Relaxed structures: Im-3m Li(100) on P-62m Pd2Ge(10-10)

4 cells of Li(100) on 2 of Pd2Ge(10-10), with [010] along [1-210]; the film is strained by +0.3% and −4.0% in the plane and +3.4% along its normal. The learned potential PET-MAD placed the film on the substrate, for up to three pairs of terminations. DFT then relaxed up to 6 Å on each side of the interface, with the rest of the substrate held and the rest of the film rigid, and the same atoms of each slab alone.

The interface (Ge12Li28Pd24), relaxed in r2SCAN+rVV10:
64
Lattice="0 6.6682 0 -6.9693 0 0 0 0 35.84" pbc="T T F"
Pd -3.489 1.723 7.116
Pd -0.004 1.723 7.116
Ge -5.229 6.642 7.308
Ge -1.745 6.642 7.308
Pd -5.23 4.176 7.567
Pd -1.745 4.176 7.567
Ge -3.487 3.364 9.105
Ge -0.003 3.364 9.105
Pd -3.487 5.938 9.13
Pd -0.002 5.938 9.13
Pd -5.23 1.589 9.278
Pd -1.746 1.589 9.278
Pd -5.23 4.229 10.696
Pd -1.745 4.229 10.696
Ge -5.225 6.655 11.111
Ge -1.74 6.655 11.111
Pd -3.485 2.068 11.482
Pd -0.001 2.068 11.482
Pd -3.485 5.45 12.595
Pd -0.001 5.46 12.6
Ge -5.22 3.318 12.974
Ge -1.748 3.318 12.975
Pd -5.209 0.892 13.443
Pd -1.762 0.892 13.446
Pd -5.219 4.925 14.788
Pd -1.752 4.926 14.785
Pd -6.966 2.585 14.914
Ge -6.967 0.027 15.02
Pd -3.489 2.578 14.966
Ge -3.489 0.038 15.083
Ge -5.243 3.261 16.724
Ge -1.728 3.263 16.716
Pd -5.27 0.787 16.796
Pd -1.701 0.792 16.77
Pd -3.485 4.951 17.002
Pd -0.002 4.97 16.996
Li -3.482 2.495 18.301
Li -0.005 2.497 18.339
Li -3.462 0.023 18.605
Li -0.026 0.001 18.657
Li -5.221 4.646 19.151
Li -1.752 4.618 19.164
Li -5.222 1.471 20.26
Li -1.751 1.49 20.304
Li -6.959 3.373 21.625
Li -3.498 3.368 21.624
Li -3.489 6.324 21.699
Li 0.001 6.336 21.719
Li -5.229 1.495 23.558
Li -1.744 1.495 23.558
Li -5.229 4.829 23.558
Li -1.744 4.829 23.558
Li -3.487 3.167 25.3
Li -0.003 3.167 25.3
Li -3.487 6.501 25.3
Li -0.003 6.501 25.3
Li -5.228 1.506 27.052
Li -1.743 1.506 27.052
Li -5.228 4.84 27.052
Li -1.743 4.84 27.052
Li -3.486 3.176 28.958
Li -0.002 3.176 28.958
Li -3.486 6.51 28.958
Li -0.002 6.51 28.958

The strained slab of Im-3m Li(100) alone (Li28), relaxed in r2SCAN+rVV10:
28
Lattice="0 6.6682 0 -6.9693 0 0 0 0 24" pbc="T T F"
Li -3.486 3.134 6.433
Li -0.001 3.134 6.433
Li -3.486 6.468 6.433
Li -0.001 6.468 6.433
Li -5.228 1.465 8.375
Li -1.743 1.465 8.375
Li -5.228 4.8 8.375
Li -1.743 4.8 8.375
Li -3.486 3.13 10.242
Li -0.001 3.13 10.242
Li -3.486 6.464 10.242
Li -0.001 6.464 10.242
Li -5.228 1.461 12
Li -1.743 1.461 12
Li -5.228 4.795 12
Li -1.743 4.795 12
Li -3.487 3.133 13.742
Li -0.002 3.133 13.742
Li -3.487 6.467 13.742
Li -0.002 6.467 13.742
Li -5.228 1.472 15.494
Li -1.743 1.472 15.494
Li -5.228 4.806 15.494
Li -1.743 4.806 15.494
Li -3.485 3.141 17.399
Li -0.001 3.141 17.399
Li -3.485 6.475 17.399
Li -0.001 6.475 17.399

The interface (Ge12Li28Pd24), relaxed in r2SCAN+rVV10:
64
Lattice="0 6.6682 0 -6.9693 0 0 0 0 34.56" pbc="T T F"
Ge -3.484 0.129 6.518
Ge 0 0.129 6.518
Pd -5.228 5.047 6.61
Pd -1.743 5.047 6.61
Pd -3.484 2.725 6.863
Pd 0 2.725 6.863
Pd -5.228 0.9 8.087
Pd -1.743 0.9 8.087
Ge -5.227 3.393 8.473
Ge -1.743 3.393 8.473
Pd -3.485 5.433 8.867
Pd -0.001 5.433 8.867
Pd -3.485 1.993 10.078
Pd -0.001 1.993 10.078
Ge -5.228 0.005 10.403
Ge -1.743 0.005 10.403
Pd -5.228 4.216 10.781
Pd -1.743 4.216 10.781
Pd -5.225 1.535 12.347
Pd -1.745 1.535 12.347
Ge -3.485 3.314 12.306
Ge -0.001 3.306 12.303
Pd -3.485 5.957 12.313
Pd 0 5.961 12.306
Pd -5.234 4.228 13.807
Pd -1.736 4.229 13.807
Ge -5.224 6.632 14.302
Ge -1.75 6.632 14.303
Pd -3.485 1.988 14.576
Pd -0.001 1.966 14.582
Pd -3.485 5.119 16
Pd 0 5.131 15.996
Ge -5.23 3.282 16.067
Ge -1.74 3.281 16.067
Pd -5.204 0.815 16.597
Pd -1.766 0.814 16.599
Li -3.485 2.518 17.7
Li 0 2.498 17.686
Li -6.966 6.534 18.079
Li -3.486 6.506 18.11
Li -5.24 4.601 18.381
Li -1.729 4.605 18.378
Li -5.225 1.438 19.57
Li -1.744 1.434 19.566
Li -3.482 3.318 20.94
Li -0.001 3.307 20.943
Li -0.002 6.25 21.044
Li -3.486 6.258 21.062
Li -5.228 1.418 22.905
Li -1.743 1.418 22.905
Li -5.228 4.752 22.905
Li -1.743 4.752 22.905
Li -3.486 3.09 24.647
Li -0.002 3.09 24.647
Li -3.486 6.424 24.647
Li -0.002 6.424 24.647
Li -5.227 1.43 26.399
Li -1.742 1.43 26.399
Li -5.227 4.764 26.399
Li -1.742 4.764 26.399
Li -3.485 3.099 28.305
Li 0 3.099 28.305
Li -3.485 6.433 28.305
Li 0 6.433 28.305

The interface (Ge12Li28Pd24), relaxed in r2SCAN+rVV10:
64
Lattice="0 6.6682 0 -6.9693 0 0 0 0 35.84" pbc="T T F"
Pd -5.231 0.9 6.921
Pd -1.746 0.9 6.921
Ge -5.229 3.347 7.29
Ge -1.744 3.347 7.29
Pd -3.489 5.309 7.669
Pd -0.005 5.309 7.669
Pd -3.486 2.091 8.816
Pd -0.001 2.091 8.816
Ge -5.229 0.01 9.125
Ge -1.745 0.01 9.125
Pd -5.229 4.237 9.608
Pd -1.744 4.237 9.608
Pd -5.228 1.548 11.068
Pd -1.744 1.548 11.068
Ge -3.485 3.329 11.108
Ge -0.001 3.329 11.108
Pd -3.485 5.981 11.117
Pd -0.001 5.981 11.117
Pd -5.226 4.231 12.619
Pd -1.743 4.231 12.619
Ge -5.217 6.666 13.019
Ge -1.75 6.666 13.019
Pd -3.484 1.983 13.369
Pd 0 1.975 13.365
Pd -6.966 5.417 14.576
Pd -3.482 5.393 14.598
Ge -5.251 3.401 14.888
Ge -1.717 3.402 14.887
Pd -5.222 0.858 15.366
Pd -1.743 0.857 15.365
Pd -3.481 2.743 16.472
Pd 0 2.704 16.526
Pd -5.243 4.973 16.909
Pd -1.712 4.974 16.91
Ge -3.481 0.082 17.034
Ge -6.965 0.11 17.053
Li -5.191 1.928 18.171
Li -1.784 1.926 18.175
Li -6.951 4.266 18.623
Li -3.467 4.303 18.59
Li -5.195 6.302 19.495
Li -1.696 6.3 19.495
Li -5.173 3.273 20.637
Li -1.712 3.276 20.637
Li -6.928 1.304 21.713
Li -3.441 1.294 21.71
Li -6.92 5.052 21.97
Li -3.437 5.056 21.968
Li -5.18 3.208 23.742
Li -1.695 3.208 23.742
Li -5.18 6.542 23.742
Li -1.695 6.542 23.742
Li -6.923 1.545 25.485
Li -3.438 1.545 25.485
Li -6.923 4.879 25.485
Li -3.438 4.879 25.485
Li -5.179 3.219 27.237
Li -1.694 3.219 27.237
Li -5.179 6.553 27.237
Li -1.694 6.553 27.237
Li -6.922 1.554 29.142
Li -3.437 1.554 29.142
Li -6.922 4.888 29.142
Li -3.437 4.888 29.142
